Relaxed surfaces of Y2Hf2O7 (Fd-3m)

Miller indices refer to the conventional cell with roughly a = 10.4 Å. A slab's termination, or an adsorbate's site, needn't be the most stable one. Unless it was free, the lattice is the bulk crystal's, which may come from another functional.

A (110) slab with F added as an adsorbate (1 F, 8 Hf, 28 O and 8 Y atoms, net moment 1 μB), relaxed in r2SCAN with the first 28 atoms held:
45
Lattice="7.3945 0 0 0 10.4574 0 0 0 23.2372" pbc="T T F"
O 3.776 3.965 6.535
O 7.316 3.965 6.535
Hf 5.546 2.888 6.741
Y 1.849 2.651 6.818
O 4.114 1.357 7.019
O 6.978 1.357 7.019
O 1.849 0.616 8.253
O 5.546 3.513 8.546
Y 0.027 5.241 8.544
Y 3.67 5.241 8.544
O 5.546 9.554 8.495
Hf 3.796 0.102 8.567
Hf 7.296 0.102 8.567
O 1.849 3.769 8.575
O 1.849 6.684 8.558
O 5.546 6.348 8.73
O 3.969 1.307 10.097
O 7.123 1.307 10.097
O 0.271 9.15 10.097
O 3.426 9.15 10.097
Y 1.849 2.614 10.369
Hf 5.546 2.614 10.369
Hf 1.849 7.843 10.369
Y 5.546 7.843 10.369
O 3.969 3.922 10.64
O 7.123 3.922 10.64
O 0.271 6.536 10.64
O 3.426 6.536 10.64
Y 7.348 0.061 12.013
O 1.844 1.157 12.006
O 5.558 1.438 12.131
Y 3.75 0.053 12.168
O 1.845 4.578 12.25
Hf 3.758 5.296 12.175
Hf 7.332 5.304 12.162
O 5.552 6.489 12.182
O 1.784 8.718 12.242
O 5.576 9.158 12.183
F 5.542 4.201 12.923
O 3.409 6.544 13.815
O 0.442 6.552 13.78
Y 5.406 7.887 13.876
Hf 1.983 7.992 14.007
O 3.597 9.221 14.199
O 0.082 8.73 14.54

A (110) slab with F added as an adsorbate (1 F, 8 Hf, 28 O and 8 Y atoms, net moment 1 μB), relaxed in r2SCAN with the first 28 atoms held:
45
Lattice="7.3945 0 0 0 10.4574 0 0 0 23.2372" pbc="T T F"
O 3.776 3.965 6.535
O 7.316 3.965 6.535
Hf 5.546 2.888 6.741
Y 1.849 2.651 6.818
O 4.114 1.357 7.019
O 6.978 1.357 7.019
O 1.849 0.616 8.253
O 5.546 3.513 8.546
Y 0.027 5.241 8.544
Y 3.67 5.241 8.544
O 5.546 9.554 8.495
Hf 3.796 0.102 8.567
Hf 7.296 0.102 8.567
O 1.849 3.769 8.575
O 1.849 6.684 8.558
O 5.546 6.348 8.73
O 3.969 1.307 10.097
O 7.123 1.307 10.097
O 0.271 9.15 10.097
O 3.426 9.15 10.097
Y 1.849 2.614 10.369
Hf 5.546 2.614 10.369
Hf 1.849 7.843 10.369
Y 5.546 7.843 10.369
O 3.969 3.922 10.64
O 7.123 3.922 10.64
O 0.271 6.536 10.64
O 3.426 6.536 10.64
O 1.859 1.119 11.985
Y 7.39 -0.001 12.085
O 5.551 1.431 12.149
Hf 3.596 5.296 12.142
Hf 0.097 5.343 12.17
O 1.802 8.706 12.235
O 5.588 8.937 12.172
Y 3.713 10.415 12.193
O 1.841 4.33 12.266
O 5.538 5.766 12.496
O 0.377 6.69 13.648
O 3.36 6.536 13.749
Y 5.431 7.761 13.914
O 3.705 9.162 14.12
Hf 1.99 7.991 14.176
O 0.042 9.2 14.157
F 1.794 7.946 16.108

A (110) slab with F added as an adsorbate (1 F, 8 Hf, 28 O and 8 Y atoms, net moment 1 μB), relaxed in r2SCAN with the first 28 atoms held:
45
Lattice="7.3945 0 0 0 10.4574 0 0 0 23.2372" pbc="T T F"
O 3.776 3.965 6.535
O 7.316 3.965 6.535
Hf 5.546 2.888 6.741
Y 1.849 2.651 6.818
O 4.114 1.357 7.019
O 6.978 1.357 7.019
O 1.849 0.616 8.253
O 5.546 3.513 8.546
Y 0.027 5.241 8.544
Y 3.67 5.241 8.544
O 5.546 9.554 8.495
Hf 3.796 0.102 8.567
Hf 7.296 0.102 8.567
O 1.849 3.769 8.575
O 1.849 6.684 8.558
O 5.546 6.348 8.73
O 3.969 1.307 10.097
O 7.123 1.307 10.097
O 0.271 9.15 10.097
O 3.426 9.15 10.097
Y 1.849 2.614 10.369
Hf 5.546 2.614 10.369
Hf 1.849 7.843 10.369
Y 5.546 7.843 10.369
O 3.969 3.922 10.64
O 7.123 3.922 10.64
O 0.271 6.536 10.64
O 3.426 6.536 10.64
O 1.851 1.102 11.971
Y 3.751 0.01 12.099
O 5.537 1.446 12.155
Hf 0.099 5.281 12.153
Hf 3.613 5.331 12.183
O 1.846 8.732 12.202
O 5.518 8.957 12.188
Y 7.345 10.444 12.195
O 1.866 4.33 12.295
O 5.56 5.543 12.634
O 3.343 6.778 13.598
O 0.404 6.598 13.681
Hf 1.713 8.097 14.009
Y 5.669 7.676 14.096
O 3.571 9.209 14.24
O 0.115 9.259 14.181
F 5.593 7.316 16.066

A (110) slab (8 Hf, 28 O and 8 Y atoms), relaxed in r2SCAN with the first 28 atoms held:
44
Lattice="7.3945 0 0 0 10.4574 0 0 0 23.2372" pbc="T T F"
O 3.776 3.965 6.535
O 7.316 3.965 6.535
Hf 5.546 2.888 6.741
Y 1.849 2.651 6.818
O 4.114 1.357 7.019
O 6.978 1.357 7.019
O 1.849 0.616 8.253
O 5.546 3.513 8.546
Y 0.027 5.241 8.544
Y 3.67 5.241 8.544
O 5.546 9.554 8.495
Hf 3.796 0.102 8.567
Hf 7.296 0.102 8.567
O 1.849 3.769 8.575
O 1.849 6.684 8.558
O 5.546 6.348 8.73
O 3.969 1.307 10.097
O 7.123 1.307 10.097
O 0.271 9.15 10.097
O 3.426 9.15 10.097
Y 1.849 2.614 10.369
Hf 5.546 2.614 10.369
Hf 1.849 7.843 10.369
Y 5.546 7.843 10.369
O 3.969 3.922 10.64
O 7.123 3.922 10.64
O 0.271 6.536 10.64
O 3.426 6.536 10.64
O 1.847 1.121 12.007
Y 3.722 0.014 12.192
Y 7.366 0.012 12.194
O 5.545 1.457 12.18
O 1.85 4.327 12.24
Hf 0.099 5.331 12.17
Hf 3.6 5.332 12.17
O 1.847 8.742 12.191
O 5.542 9.001 12.161
O 5.547 5.857 12.475
O 0.426 6.581 13.718
O 3.291 6.591 13.719
Y 5.526 7.88 13.915
Hf 1.843 8.117 13.996
O 0.079 9.193 14.201
O 3.616 9.196 14.201
